Relaxed point defects in Mg11Zn4TiS16 (P1)

Each is one defect in a periodic cell, named by the atoms that it adds and removes. Nearby atoms may have rearranged, and its site needn't be the most stable one. Unless it was free, the lattice is the bulk crystal's, which may come from another functional.

One interstitial H atom (HMg11S16TiZn4, net moment 1 μB), relaxed in r2SCAN with the lattice free:
33
Lattice="9.3961 0.0417 0.0027 8.7373 9.4413 0.004 -13.109 -14.1465 7.8989" pbc="T T T"
Mg 9.427 0.096 0.099
S 9.876 7.319 0.15
Zn 3.81 0.905 0.163
S 11.087 1.903 0.188
S 8.389 4.139 1.893
Zn 2.557 -2.258 2.028
Mg 6.355 -1.586 1.989
S 4.133 -0.494 2.033
S 7.98 0.239 2.031
Mg 6.775 2.341 1.976
S 12.416 5.121 1.98
Mg 10.685 3.374 2.252
S -3.335 -6.883 3.998
Mg 5.031 -4.603 3.978
Mg -0.259 -4.065 3.989
S -2.577 -2.988 3.981
S 1.249 -2.122 3.968
Mg -0.013 -0.058 3.978
Zn 3.922 0.732 4.01
S 1.759 1.666 4.033
H 1.53 -5.138 4.109
Ti 1.858 -6.056 5.649
S -4.587 -10.033 5.911
S -0.757 -9.172 5.925
Zn 2.516 -2.29 5.914
Mg -1.951 -7.072 6.007
S 3.622 -4.388 5.996
Mg 6.402 -1.599 5.979
S -0.324 -5.227 6.184
S 2.254 -7.463 7.742
S -7.639 -11.584 7.817
Mg 0.663 -9.336 7.876
Mg -4.946 -8.577 7.863
